Relaxed point defects in InGa5S2Se4 (Cm)

Each is one defect in a periodic cell, named by the atoms that it adds and removes. Nearby atoms may have rearranged, and its site needn't be the most stable one. Unless it was free, the lattice is the bulk crystal's, which may come from another functional.

Se in place of one In atom (Ga20In3S8Se17, charge +1), relaxed in r2SCAN+rVV10:
48
Lattice="-8.2685 5.6106 -0.0348 -2.1165 3.7404 9.4956 8.2685 9.351 0.0348" pbc="T T T"
S -5.578 7.468 0.589
S 2.66 13.1 0.648
S 2.714 5.594 0.735
S 2.72 9.389 0.754
In 0.958 3.792 0.915
In 1.02 7.492 0.89
In 0.932 11.164 0.934
Se -7.003 5.617 0.981
Ga -4.831 7.436 2.894
Ga 3.498 9.335 2.949
Ga -4.775 11.198 2.892
Ga 3.419 13.111 2.948
Se -3.196 5.582 3.023
Se -3.214 9.29 3.008
Se -3.177 13.063 3.029
Se 5.045 11.255 3.081
Se 0.054 3.744 3.428
Se 0.072 7.487 3.416
Se 0.036 11.206 3.443
Se -0.208 14.965 3.568
Ga 1.454 5.623 4.22
Ga -6.923 7.412 4.162
Ga 1.456 9.36 4.244
Ga 1.324 13.157 4.214
Ga -3.403 9.348 5.44
Ga -3.413 13.078 5.447
Ga -3.34 5.6 5.468
Ga 4.902 11.226 5.516
Se -2.034 7.495 6.337
Se -2.064 11.222 6.339
Se -1.922 3.732 6.367
Se -2.064 14.95 6.36
Se -6.967 7.457 6.63
Se -7.032 11.238 6.622
Ga -5.439 9.371 6.721
Se 1.274 9.401 6.696
Ga -5.447 13.105 6.735
Se 1.257 13.115 6.687
Ga -5.385 5.584 6.751
Ga 2.861 11.267 6.797
Ga -3.016 7.531 8.608
Ga -3.042 11.227 8.63
Ga 5.285 13.092 8.586
Ga -3.051 14.925 8.631
S -4.358 5.585 8.923
S -4.488 9.352 8.871
S -4.512 13.08 8.885
S 3.886 11.272 8.972

Se in place of one In atom (Ga20In3S8Se17, charge +3), loosely relaxed in r2SCAN+rVV10:
48
Lattice="-8.2685 5.6106 -0.0348 -2.1165 3.7404 9.4956 8.2685 9.351 0.0348" pbc="T T T"
S 2.711 5.52 0.739
S 2.754 9.397 0.729
S -5.744 7.314 0.771
S 2.545 13.279 0.824
In 1.063 7.47 0.868
In 0.949 11.124 0.937
In 0.871 3.827 0.992
Se -7.139 5.616 1.055
Ga 3.495 9.32 2.931
Ga -4.772 11.184 2.891
Ga -4.766 7.45 3.023
Se -3.185 9.289 3.006
Se 5.057 11.252 3.031
Se -3.173 13.057 2.984
Se -3.178 5.59 3.075
Ga 3.485 13.115 3.074
Se 0.076 7.465 3.389
Se 0.024 11.196 3.422
Se 0.032 3.749 3.517
Se 0.019 14.962 3.577
Ga 1.447 9.32 4.224
Ga 1.468 5.644 4.252
Ga -6.865 7.536 4.296
Ga 1.37 13.027 4.305
Ga -3.394 13.062 5.395
Ga -3.352 5.657 5.518
Ga -3.375 9.354 5.45
Ga 4.88 11.194 5.46
Se -1.983 14.954 6.194
Se -2.04 11.229 6.313
Se -1.983 3.738 6.395
Se -2.005 7.503 6.368
Ga -5.443 5.631 6.74
Se -7.001 7.51 6.724
Se 1.239 9.365 6.678
Se -6.983 11.266 6.674
Ga -5.404 13.131 6.73
Se 1.26 13.088 6.728
Ga -5.404 9.4 6.758
Ga 2.828 11.182 6.755
Ga 4.911 13.089 8.349
Ga -3.021 7.544 8.614
Ga -2.988 11.238 8.613
Ga -2.943 14.914 8.553
S -4.445 5.617 8.941
S -4.458 9.381 8.895
S 3.864 11.183 8.944
S -4.42 13.115 8.858

Se in place of one In atom (Ga20In3S8Se17, charge -1), relaxed in r2SCAN+rVV10:
48
Lattice="-8.2685 5.6106 -0.0348 -2.1165 3.7404 9.4956 8.2685 9.351 0.0348" pbc="T T T"
S -5.179 7.619 0.55
S 3.001 12.972 0.609
S 2.684 5.594 0.743
In 1.126 3.496 0.828
S 2.727 9.319 0.761
In 1.176 11.37 0.828
In 1.027 7.465 0.925
Se -7.781 5.903 1.143
Ga -4.779 7.397 2.746
Ga 3.476 13.116 2.774
Ga 3.516 9.349 2.944
Ga -4.782 11.172 2.872
Se -3.135 5.562 3.092
Se -3.193 9.309 3.089
Se -3.185 13.054 3.067
Se 5.082 11.235 3.192
Se 0.096 11.212 3.339
Se 0.096 3.723 3.352
Se 0.073 7.471 3.441
Se -0.218 14.951 3.516
Ga -6.833 7.444 4.103
Ga 1.43 13.12 4.111
Ga 1.462 5.59 4.215
Ga 1.457 9.359 4.21
Ga -3.383 5.58 5.511
Ga -3.413 9.35 5.482
Ga -3.423 13.087 5.484
Ga 4.89 11.23 5.601
Se -2.069 7.485 6.366
Se -2.071 11.23 6.377
Se -2.042 14.941 6.364
Se -2.077 3.738 6.628
Se -7.02 7.494 6.572
Se -7.019 11.231 6.633
Se 1.233 13.105 6.608
Ga -5.454 5.624 6.738
Se 1.229 9.369 6.67
Ga -5.435 9.358 6.78
Ga 2.812 11.232 6.819
Ga -5.448 13.111 6.789
Ga -3.017 7.465 8.679
Ga -3.028 11.226 8.678
Ga -2.986 14.961 8.697
S -4.585 5.668 8.907
S -4.455 9.344 8.917
S -4.45 13.117 8.917
Ga 5.017 13.119 8.892
S 3.734 11.182 8.999

Se in place of one In atom (Ga20In3S8Se17, charge -3), loosely relaxed in r2SCAN+rVV10:
48
Lattice="-8.2685 5.6106 -0.0348 -2.1165 3.7404 9.4956 8.2685 9.351 0.0348" pbc="T T T"
Se -7.512 6.098 0.261
S -4.9 7.827 0.66
S 2.978 12.958 0.718
In 1.062 3.146 0.801
S 2.636 5.549 0.771
S 2.657 9.307 0.786
In 1.124 11.404 0.907
In 1.014 7.403 0.963
Ga -4.729 7.442 2.826
Ga 3.495 9.307 2.941
Ga -4.782 11.146 2.868
Ga 3.503 13.07 2.873
Se -3.115 5.565 3.064
Se 5.102 11.14 3.127
Se -3.184 13.034 3.095
Se -3.123 9.356 3.198
Se 0.101 3.661 3.345
Se 0.115 11.215 3.425
Se 0.065 7.444 3.481
Se -0.055 14.898 3.708
Ga -6.836 7.353 4.094
Ga 1.455 5.534 4.208
Ga 1.455 9.337 4.238
Ga 1.461 13.162 4.206
Ga -3.484 5.611 5.435
Ga 4.803 11.177 5.509
Ga -3.406 13.099 5.52
Ga -3.415 9.374 5.564
Se -2.218 3.725 6.335
Se -2.122 7.461 6.393
Se -2.078 14.971 6.42
Se -2.065 11.247 6.452
Se -7.048 7.555 6.584
Se -7.042 11.237 6.646
Ga -5.516 5.67 6.723
Se 1.203 9.337 6.693
Se 1.258 13.077 6.696
Ga -5.456 9.371 6.823
Ga 2.799 11.198 6.832
Ga -5.447 13.1 6.806
Ga -3.038 7.494 8.731
Ga -3.051 11.259 8.746
Ga 5.032 13.202 8.658
Ga -2.986 15.041 8.715
S -4.633 5.699 8.857
S -4.431 13.172 8.934
S -4.489 9.391 8.954
S 3.729 11.225 8.969

Se in place of one In atom (Ga20In3S8Se17, charge -5), loosely relaxed in r2SCAN+rVV10:
48
Lattice="-8.2685 5.6106 -0.0348 -2.1165 3.7404 9.4956 8.2685 9.351 0.0348" pbc="T T T"
Se -7.458 6.006 0.222
S -4.849 7.816 0.644
In 1.096 3.109 0.745
S 2.573 9.248 0.738
S 3.067 12.89 0.674
S 2.496 5.588 0.783
In 0.7 7.406 0.779
In 1.15 11.409 0.835
Ga -4.726 7.434 2.819
Ga -4.855 11.165 2.849
Ga 3.507 13.061 2.837
Ga 3.433 9.268 2.877
Se -3.102 5.556 3.066
Se 5.066 11.107 3.098
Se -3.23 13.029 3.088
Se -3.192 9.36 3.239
Se 0.124 3.642 3.325
Se 0.143 11.212 3.334
Se 0.014 7.433 3.505
Se -0.061 14.916 3.695
Ga -6.814 7.354 4.089
Ga 1.448 13.16 4.144
Ga 1.426 5.56 4.245
Ga 1.434 9.306 4.209
Ga -3.446 5.62 5.435
Ga 4.815 11.169 5.486
Ga -3.271 9.516 5.647
Ga -3.28 13.001 5.582
Se -2.144 3.716 6.249
Se -1.692 11.276 6.213
Se -2.119 7.47 6.435
Se -2.079 15.003 6.449
Se -6.899 7.619 6.539
Se 1.308 9.309 6.647
Se 1.265 13.103 6.631
Ga -5.486 5.677 6.692
Se -7.023 11.262 6.685
Ga 2.804 11.221 6.788
Ga -5.26 9.544 7.018
Ga -5.263 13.008 7.002
Ga -3.525 11.288 8.485
Ga 5.105 13.189 8.567
Ga -3.021 15.152 8.744
S -4.612 5.575 8.826
Ga -3.089 7.39 8.766
S 3.739 11.358 8.918
S -4.65 8.984 9.179
S -4.619 13.613 9.16

Se in place of one In atom (Ga20In3S8Se17, charge +2, atomic moments summing to 0.7 μB), loosely relaxed in r2SCAN+rVV10:
48
Lattice="-8.2685 5.6106 -0.0348 -2.1165 3.7404 9.4956 8.2685 9.351 0.0348" pbc="T T T"
S -5.668 7.345 0.642
S 2.722 5.565 0.733
S 2.732 9.408 0.745
S 2.58 13.228 0.704
In 0.928 3.811 0.939
Se -7.1 5.617 0.923
In 1.042 7.486 0.876
In 0.924 11.147 0.948
Ga -4.817 7.418 2.943
Ga 3.491 9.331 2.942
Ga -4.773 11.193 2.89
Se -3.189 5.579 3.032
Se -3.22 9.274 2.991
Se 5.03 11.266 3.044
Se -3.175 13.065 3.006
Ga 3.423 13.13 3.008
Se 0.077 7.479 3.401
Se 0.022 11.205 3.445
Se 0.047 3.74 3.454
Se -0.123 14.966 3.634
Ga 1.46 5.63 4.231
Ga -6.905 7.463 4.231
Ga 1.45 9.347 4.241
Ga 1.328 13.104 4.276
Ga -3.391 9.351 5.433
Ga -3.41 13.071 5.422
Ga -3.333 5.626 5.477
Ga 4.887 11.219 5.479
Se -1.925 3.733 6.338
Se -2.01 7.503 6.33
Se -2.053 11.225 6.321
Se -2.038 14.957 6.293
Se -7.014 11.249 6.64
Ga -5.392 5.598 6.741
Se -6.96 7.482 6.681
Ga -5.413 9.392 6.737
Se 1.263 9.391 6.694
Ga -5.431 13.116 6.732
Se 1.267 13.105 6.724
Ga 2.854 11.236 6.782
Ga 5.169 13.087 8.453
Ga -3.001 7.534 8.59
Ga -3.016 11.229 8.617
Ga -3.002 14.915 8.597
S -4.361 5.587 8.92
S -4.462 9.354 8.878
S -4.472 13.092 8.87
S 3.904 11.244 8.958

Se in place of one In atom (Ga20In3S8Se17, charge -2, atomic moments summing to 0.6 μB), loosely relaxed in r2SCAN+rVV10:
48
Lattice="-8.2685 5.6106 -0.0348 -2.1165 3.7404 9.4956 8.2685 9.351 0.0348" pbc="T T T"
S -5.053 7.661 0.586
S 2.983 12.971 0.661
In 1.08 3.283 0.836
S 2.645 5.548 0.75
Se -7.835 5.965 0.816
S 2.695 9.314 0.771
In 1.027 7.43 0.946
In 1.145 11.388 0.874
Ga -4.734 7.418 2.78
Ga 3.495 13.091 2.823
Ga 3.513 9.337 2.938
Ga -4.779 11.156 2.856
Se -3.109 5.559 3.073
Se -3.145 9.335 3.132
Se -3.184 13.047 3.07
Se 5.106 11.193 3.154
Se 0.101 3.686 3.36
Se 0.109 11.227 3.387
Se 0.072 7.467 3.461
Se -0.099 14.944 3.717
Ga -6.808 7.405 4.108
Ga 1.46 5.564 4.2
Ga 1.462 9.36 4.222
Ga 1.458 13.15 4.173
Ga -3.423 5.602 5.462
Ga -3.406 9.366 5.514
Ga 4.852 11.217 5.55
Ga -3.414 13.098 5.494
Se -2.086 7.478 6.371
Se -2.066 11.246 6.41
Se -2.083 14.965 6.418
Se -2.114 3.745 6.452
Se -7.025 7.534 6.581
Se -7.023 11.229 6.63
Ga -5.485 5.653 6.709
Se 1.228 9.366 6.678
Se 1.243 13.102 6.659
Ga -5.432 9.364 6.802
Ga 2.807 11.235 6.817
Ga -5.447 13.106 6.793
Ga -3.025 7.453 8.691
Ga -3.035 11.247 8.715
Ga 5.021 13.159 8.711
Ga -3.004 15.004 8.726
S -4.616 5.68 8.852
S -4.45 9.354 8.935
S -4.457 13.137 8.928
S 3.718 11.212 8.971

Se in place of one Ga atom (Ga19In4S8Se17, charge +1), relaxed in r2SCAN+rVV10:
48
Lattice="-8.2685 5.6106 -0.0348 -2.1165 3.7404 9.4956 8.2685 9.351 0.0348" pbc="T T T"
S -5.644 7.505 0.65
S 2.681 9.335 0.746
S 2.64 13.023 0.653
S 2.696 5.607 0.776
In -7.255 5.578 0.894
In 0.984 7.469 0.932
In 0.943 11.164 0.908
In 0.979 3.775 0.994
Se -3.286 5.565 2.717
Ga -4.79 7.488 2.815
Ga 3.454 13.015 2.824
Ga 3.47 9.31 2.932
Ga -4.762 11.206 2.921
Se -3.156 9.318 3.065
Se 5.091 11.18 3.061
Se -3.174 13.074 3.072
Se 0.035 11.212 3.447
Se 0.052 14.953 3.424
Se 0.043 3.729 3.498
Se 0.037 7.457 3.454
Ga -6.799 7.468 4.126
Ga 1.455 13.082 4.147
Ga 1.455 5.616 4.242
Ga 1.426 9.343 4.235
Se -2.96 5.608 5.344
Ga -3.395 9.437 5.484
Ga 4.828 11.125 5.474
Ga -3.435 13.1 5.492
Se -2.056 11.283 6.41
Se -2.069 14.953 6.407
Se -2.043 3.56 6.508
Se -6.839 7.437 6.573
Se -2.011 7.694 6.591
Se -7.072 11.238 6.644
Se 1.418 13.183 6.598
Ga -5.236 5.626 6.743
Se 1.194 9.388 6.683
Ga -5.428 9.433 6.754
Ga 2.829 11.188 6.792
Ga -5.487 13.113 6.764
Ga -3.076 11.264 8.693
Ga -3.11 14.944 8.682
S -4.393 5.619 8.849
Ga -3.079 7.621 8.798
Ga 5.189 12.994 8.803
S -4.569 9.418 8.929
S -4.552 13.092 8.915
S 3.696 11.19 8.96

Se in place of one Ga atom (Ga19In4S8Se17, charge +3), loosely relaxed in r2SCAN+rVV10:
48
Lattice="-8.2685 5.6106 -0.0348 -2.1165 3.7404 9.4956 8.2685 9.351 0.0348" pbc="T T T"
S -5.576 7.51 0.583
S 2.692 13.034 0.627
S 2.711 9.324 0.733
In -7.21 5.586 0.811
S 2.745 5.629 0.751
In 0.996 11.173 0.899
In 1.066 3.782 0.951
In 1.016 7.469 0.951
Se -3.018 5.573 2.302
Ga -4.626 7.38 2.7
Ga 3.657 13.105 2.739
Ga 3.536 9.312 2.901
Ga -4.71 11.255 2.892
Se 5.155 11.18 3.064
Se -3.093 13.081 3.088
Se -3.174 9.326 3.163
Se 0.196 11.248 3.448
Se 0.146 14.935 3.371
Se 0.196 3.704 3.466
Se 0.056 7.472 3.464
Ga -6.694 7.407 4.081
Ga 1.603 13.132 4.147
Ga 1.491 5.651 4.224
Ga 1.493 9.323 4.244
Ga 4.71 11.14 5.439
Se -3.52 5.634 5.512
Ga -3.412 13.112 5.505
Ga -3.422 9.401 5.572
Se -2.252 3.815 6.391
Se -2.1 15.039 6.395
Se -2.181 7.408 6.509
Se -7.001 7.493 6.549
Se -2.078 11.217 6.452
Se -7.055 11.249 6.631
Se 1.248 13.128 6.613
Se 1.176 9.341 6.691
Ga -5.525 9.402 6.827
Ga 2.745 11.195 6.838
Ga -5.462 13.118 6.809
Ga -5.596 5.62 7.061
Ga -3.062 11.292 8.747
Ga -3.088 14.969 8.687
Ga 5.143 13.032 8.809
Ga -3.107 7.496 8.864
S -4.507 5.599 9.039
S -4.56 9.377 8.953
S 3.702 11.199 8.967
S -4.532 13.109 8.961

Se in place of one Ga atom (Ga19In4S8Se17, charge -1), relaxed in r2SCAN+rVV10:
48
Lattice="-8.2685 5.6106 -0.0348 -2.1165 3.7404 9.4956 8.2685 9.351 0.0348" pbc="T T T"
S -5.504 7.5 0.748
S 2.466 9.219 0.717
S 2.755 13.083 0.717
In -7.203 5.616 0.798
S 2.452 5.685 0.793
In 1.001 11.276 0.867
In 0.964 3.659 0.958
In 0.643 7.462 1.024
Ga -4.745 7.472 2.94
Ga 3.396 9.277 2.897
Ga -4.872 11.239 2.936
Ga 3.511 13.086 2.907
Se 5.032 11.15 2.998
Se -3.145 5.595 3.051
Se -3.253 9.388 3.141
Se -3.252 13.067 3.067
Se 0.07 14.969 3.347
Se 0.057 11.234 3.354
Se 0.073 3.727 3.492
Se -0.037 7.463 3.603
Ga -6.8 7.46 4.195
Ga 1.398 9.366 4.238
Ga 1.444 13.101 4.162
Ga 1.43 5.62 4.365
Ga 4.871 11.203 5.433
Ga -3.365 5.62 5.464
Ga -3.242 9.487 5.64
Ga -3.252 12.977 5.575
Se -2.017 3.726 6.274
Se -1.758 11.248 6.253
Se -2.014 15.009 6.313
Se -2.022 7.455 6.426
Se -6.954 7.503 6.621
Se 1.237 13.128 6.605
Ga -5.413 5.602 6.718
Se 1.3 9.384 6.669
Ga 2.844 11.273 6.731
Se -6.904 11.246 6.796
Ga -5.287 9.345 6.925
Ga -5.299 13.15 6.871
Ga 5.301 13.086 8.596
Ga -2.981 15.131 8.593
Ga -3.024 7.303 8.679
S -4.471 5.471 8.863
S 3.816 11.332 8.867
S -4.633 8.846 9.113
S -4.62 13.609 9.07
Se -3.881 11.247 9.37

Se in place of one Ga atom (Ga19In4S8Se17, charge -3), relaxed in r2SCAN+rVV10:
48
Lattice="-8.2685 5.6106 -0.0348 -2.1165 3.7404 9.4956 8.2685 9.351 0.0348" pbc="T T T"
S 2.506 13.069 0.623
S -5.722 7.498 0.657
S 2.685 5.584 0.757
S 2.705 9.422 0.832
In 1.044 7.505 0.882
In 0.866 11.199 0.895
In 0.897 3.752 0.979
In -7.384 5.617 1.039
Se -3.134 5.54 2.348
Ga -4.625 7.337 2.75
Ga 3.515 13.158 2.746
Ga -4.721 11.188 2.893
Se -3.108 9.316 2.979
Ga 3.544 9.445 3.037
Se -3.178 13.111 3.031
Se 5.109 11.325 3.218
Se 0.113 7.452 3.414
Se 0.038 11.203 3.444
Se 0.154 3.661 3.54
Se 0.118 14.964 3.615
Ga 1.502 5.575 4.222
Ga -6.565 7.384 4.205
Ga 1.452 9.372 4.229
Ga 1.586 13.095 4.262
Se -4.118 5.283 5.318
Ga -3.212 9.233 5.434
Ga -3.381 13.11 5.462
Ga 4.74 12.193 5.552
Se -2.024 11.244 6.282
Se -2.293 15.03 6.325
Se -1.839 7.593 6.499
Se -6.9 7.491 6.631
Ga -5.315 9.342 6.597
Se -6.999 11.167 6.61
Se 1.329 9.382 6.667
Ga -5.434 13.035 6.687
Se 1.044 13.039 6.739
Ga 2.869 11.298 6.793
Se -1.695 3.332 6.97
Ga 2.668 14.818 7.089
Ga -2.991 7.521 8.579
Ga -2.978 11.237 8.557
Ga -3.121 14.947 8.57
S -4.414 9.392 8.734
S -4.506 13.021 8.849
Ga 5.161 13.034 8.866
S -4.471 5.632 9.045
S 3.67 11.179 9.008

Se in place of one Ga atom (Ga19In4S8Se17, charge -5), loosely relaxed in r2SCAN+rVV10:
48
Lattice="-8.2685 5.6106 -0.0348 -2.1165 3.7404 9.4956 8.2685 9.351 0.0348" pbc="T T T"
Se -0.249 6.834 0.38
S -5.698 7.613 0.745
S 2.529 13.149 0.744
S 3.021 5.32 0.849
In -7.312 5.77 0.834
S 2.898 9.648 0.764
In 0.944 11.163 0.892
In 0.661 4.471 0.975
Ga -4.84 7.524 2.842
Ga 3.448 9.353 2.918
Ga 3.435 13.13 2.876
Ga -4.808 11.199 2.998
Se -3.207 13.108 3.034
Se -3.228 5.635 3.07
Se 5.047 11.272 3.121
Se -3.215 9.293 3.263
Se 0.075 11.215 3.396
Se -0.019 14.994 3.374
Se 0.032 3.84 3.544
Se -0.037 7.502 3.754
Ga -6.872 7.525 4.137
Ga 1.416 9.277 4.217
Ga 1.402 13.145 4.168
Ga 1.415 5.727 4.362
Ga -3.437 5.699 5.503
Ga 4.778 11.268 5.526
Ga -3.383 12.992 5.487
Ga -3.413 9.42 5.703
Se -1.951 11.241 6.18
Se -2.112 3.774 6.349
Se -2.135 15.009 6.337
Se -7.124 7.467 6.546
Se -2.15 7.475 6.593
Se 1.144 13.096 6.619
Ga -5.529 5.616 6.688
Se 1.302 9.33 6.661
Se -6.996 11.225 6.784
Ga 2.746 11.24 6.842
Ga -5.355 13.056 6.873
Ga -5.462 9.309 6.978
Ga -3.104 14.898 8.646
Ga 5.181 13.081 8.669
S -4.624 5.42 8.848
Ga -3.283 7.395 8.839
In -0.07 11.159 8.905
S 3.782 11.232 8.927
S -4.478 13.182 8.933
S -5.054 8.801 9.091

Se in place of one Ga atom (Ga19In4S8Se17, charge +2, atomic moments summing to 0.7 μB), loosely relaxed in r2SCAN+rVV10:
48
Lattice="-8.2685 5.6106 -0.0348 -2.1165 3.7404 9.4956 8.2685 9.351 0.0348" pbc="T T T"
S -5.586 7.5 0.616
S 2.743 5.626 0.747
S 2.716 9.336 0.744
S 2.69 13.039 0.66
In -7.217 5.583 0.853
In 1.016 7.472 0.937
In 0.989 11.178 0.922
In 1.055 3.783 0.957
Se -3.051 5.568 2.437
Ga -4.632 7.417 2.739
Ga 3.619 13.095 2.793
Ga 3.529 9.303 2.92
Ga -4.714 11.228 2.892
Se -3.107 9.332 3.054
Se 5.143 11.182 3.089
Se -3.1 13.075 3.065
Se 0.127 14.944 3.402
Se 0.176 3.691 3.472
Se 0.063 7.466 3.45
Se 0.17 11.248 3.468
Ga -6.682 7.411 4.106
Ga 1.503 5.636 4.222
Ga 1.488 9.323 4.238
Ga 1.58 13.13 4.17
Ga -3.45 9.429 5.446
Se -3.549 5.629 5.542
Ga 4.723 11.131 5.463
Ga -3.407 13.099 5.482
Se -2.252 3.822 6.419
Se -2.056 11.209 6.398
Se -2.087 15.023 6.4
Se -2.193 7.416 6.452
Se -6.998 7.513 6.571
Se -7.062 11.248 6.624
Se 1.252 13.121 6.639
Se 1.183 9.329 6.682
Ga -5.477 9.418 6.754
Ga 2.752 11.185 6.844
Ga -5.453 13.1 6.779
Ga -5.614 5.634 7.094
Ga -3.039 11.266 8.693
Ga -3.079 14.955 8.693
Ga -3.094 7.541 8.818
Ga 5.137 13.042 8.835
S -4.534 9.392 8.889
S -4.515 13.089 8.924
S 3.705 11.194 8.973
S -4.494 5.626 9.054

Se in place of one Ga atom (Ga19In4S8Se17, charge -2, atomic moments summing to 0.7 μB), relaxed in r2SCAN+rVV10:
48
Lattice="-8.2685 5.6106 -0.0348 -2.1165 3.7404 9.4956 8.2685 9.351 0.0348" pbc="T T T"
In 0.662 7.447 0.694
S 2.666 9.289 0.712
S 2.734 13.085 0.74
In -7.224 5.611 0.839
S 2.627 5.615 0.81
S -5.525 7.479 0.761
In 1.056 11.199 0.858
In 1.015 3.719 0.951
Ga -4.728 7.475 2.94
Ga 3.43 9.286 2.893
Ga -4.836 11.217 2.944
Ga 3.521 13.078 2.92
Se 5.069 11.169 3.045
Se -3.136 5.59 3.066
Se -3.225 13.065 3.117
Se -3.212 9.364 3.192
Se 0.068 11.234 3.339
Se 0.075 14.963 3.39
Se 0.08 3.729 3.474
Se -0.018 7.466 3.489
Ga -6.788 7.475 4.188
Ga 1.392 9.332 4.184
Ga 1.453 13.083 4.176
Ga 1.419 5.657 4.309
Ga -3.353 5.631 5.482
Ga 4.87 11.208 5.467
Ga -3.283 12.967 5.611
Ga -3.249 9.497 5.679
Se -2.013 3.73 6.3
Se -1.758 11.26 6.284
Se -2.029 14.999 6.334
Se -2.019 7.47 6.446
Se -6.958 7.505 6.606
Se 1.271 9.393 6.621
Se 1.253 13.133 6.622
Ga -5.406 5.622 6.735
Se -6.963 11.253 6.746
Ga 2.836 11.255 6.756
Ga -5.349 13.139 6.885
Ga -5.306 9.396 6.958
Ga 5.297 13.081 8.62
Ga -2.981 15.076 8.627
Ga -3.024 7.345 8.71
S -4.455 5.482 8.878
S 3.832 11.312 8.888
S -4.715 8.809 9.124
S -4.71 13.646 9.066
Se -4.252 11.259 9.304

Se in place of one Ga atom (Ga19In4S8Se17, charge -4, atomic moments summing to 0.6 μB), loosely relaxed in r2SCAN+rVV10:
48
Lattice="-8.2685 5.6106 -0.0348 -2.1165 3.7404 9.4956 8.2685 9.351 0.0348" pbc="T T T"
Se -0.328 6.727 0.228
S 3.004 5.343 0.827
In -7.297 5.749 0.844
S -5.689 7.606 0.75
S 2.886 9.575 0.751
S 2.555 13.128 0.764
In 0.951 11.163 0.868
In 0.675 4.352 0.966
Ga -4.84 7.53 2.858
Ga 3.443 9.342 2.947
Ga 3.442 13.134 2.9
Ga -4.807 11.209 3.001
Se -3.214 13.112 3.047
Se -3.227 5.638 3.08
Se 5.045 11.266 3.104
Se -3.222 9.312 3.263
Se 0.044 11.212 3.363
Se -0.012 14.992 3.388
Se 0.032 3.847 3.541
Se -0.016 7.514 3.664
Ga -6.872 7.531 4.149
Ga 1.375 13.109 4.149
Ga 1.382 9.305 4.218
Ga 1.411 5.743 4.347
Ga -3.451 5.681 5.504
Ga 4.839 11.258 5.511
Ga -3.386 13.019 5.508
Ga -3.391 9.458 5.717
Se -1.91 11.283 6.166
Se -2.105 15.006 6.347
Se -2.099 3.781 6.355
Se -7.108 7.491 6.56
Se -2.171 7.478 6.566
Se 1.174 13.111 6.599
Ga -5.522 5.638 6.736
Se 1.287 9.385 6.681
Se -7.003 11.25 6.774
Ga 2.803 11.257 6.79
Ga -5.369 13.084 6.897
Ga -5.446 9.346 6.989
Ga -3.106 14.902 8.642
Ga 5.19 13.073 8.676
Ga -3.294 7.378 8.821
S -4.628 5.409 8.876
S 3.778 11.233 8.914
S -4.484 13.191 8.95
S -5.054 8.798 9.11
In -0.153 11.145 9.077

Se in place of one S atom (Ga20In4S7Se17, charge -2), relaxed in r2SCAN+rVV10:
48
Lattice="-8.2685 5.6106 -0.0348 -2.1165 3.7404 9.4956 8.2685 9.351 0.0348" pbc="T T T"
S -4.915 7.619 0.546
S 2.665 5.569 0.755
S 2.636 9.405 0.754
S 2.579 13.287 0.807
In 1.13 3.363 0.858
In 1.006 7.444 0.89
In 0.963 11.368 0.899
In -7.339 6.063 0.964
Ga -4.662 7.465 2.768
Ga 3.455 9.351 2.922
Ga -4.776 11.202 2.875
Ga 3.46 13.131 2.931
Se -3.113 5.556 3.066
Se -3.118 9.386 3.109
Se 5.038 11.213 3.095
Se -3.195 13.098 3.051
Se 0.128 3.712 3.388
Se 0.05 7.45 3.401
Se 0.058 11.238 3.444
Se 0.001 14.944 3.588
Ga -6.749 7.439 4.099
Ga 1.451 5.58 4.202
Ga 1.405 9.335 4.2
Ga 1.435 13.124 4.263
Ga -3.406 5.572 5.481
Ga -3.397 9.345 5.499
Ga 4.805 11.218 5.515
Ga -3.438 13.101 5.478
Se -2.062 7.462 6.333
Se -2.103 3.698 6.354
Se -2.091 11.248 6.392
Se -2.1 14.966 6.369
Se -6.995 7.493 6.576
Se 1.157 9.318 6.634
Se -7.04 11.217 6.615
Se 1.226 13.089 6.706
Ga -5.436 5.606 6.778
Ga -5.437 9.353 6.769
Ga 2.755 11.18 6.791
Ga -5.479 13.094 6.765
Ga -2.948 7.539 8.692
Ga -3.08 11.226 8.685
Ga -3.094 14.948 8.652
Ga 5.259 12.848 8.778
S -4.491 9.366 8.896
S 3.613 11.065 8.922
S -4.509 13.089 8.902
Se -4.5 5.597 9.015

Se in place of one S atom (Ga20In4S7Se17, charge -4), relaxed in r2SCAN+rVV10:
48
Lattice="-8.2685 5.6106 -0.0348 -2.1165 3.7404 9.4956 8.2685 9.351 0.0348" pbc="T T T"
Se 3.443 5.759 0.542
S -5.285 7.823 0.614
S 2.517 9.328 0.764
S 2.449 13.324 0.813
In 1.097 4.083 0.88
In 1.03 7.031 0.896
In 0.93 11.326 0.893
In -7.511 6.311 0.998
Ga -4.753 7.524 2.785
Ga -4.612 11.194 2.844
Ga 3.429 9.334 2.869
Ga 3.384 13.144 2.881
Se -3.207 5.598 2.965
Se 4.985 11.225 3.022
Se -3.047 9.299 3.138
Se -3.128 13.159 3.149
Se 0.155 3.697 3.448
Se 0.041 11.204 3.442
Se 0.109 7.399 3.455
Se -0.044 14.937 3.715
Ga 1.564 5.548 4.165
Ga -6.779 7.415 4.169
Ga 1.413 9.309 4.188
Ga 1.393 13.1 4.271
Ga -3.44 5.558 5.392
Ga -3.348 9.289 5.527
Ga 4.781 11.211 5.461
Ga -3.403 13.091 5.546
Se -2.057 3.696 6.114
Se -2.071 7.375 6.348
Se -2.066 11.207 6.386
Se -2.129 14.992 6.433
Se -6.955 7.447 6.645
Se 1.17 9.296 6.616
Se -6.962 11.166 6.601
Se 1.184 13.031 6.708
Ga -5.434 5.511 6.76
Ga -5.369 9.293 6.819
Ga 2.757 11.174 6.787
Ga -5.462 13.079 6.792
Ga 5.409 12.839 8.604
Ga -3.006 7.224 8.747
Ga -3.057 11.204 8.747
Ga -3.167 14.965 8.7
S -4.502 5.369 8.828
S -4.422 9.247 8.914
S 3.672 11.187 8.879
S -4.575 13.096 8.916
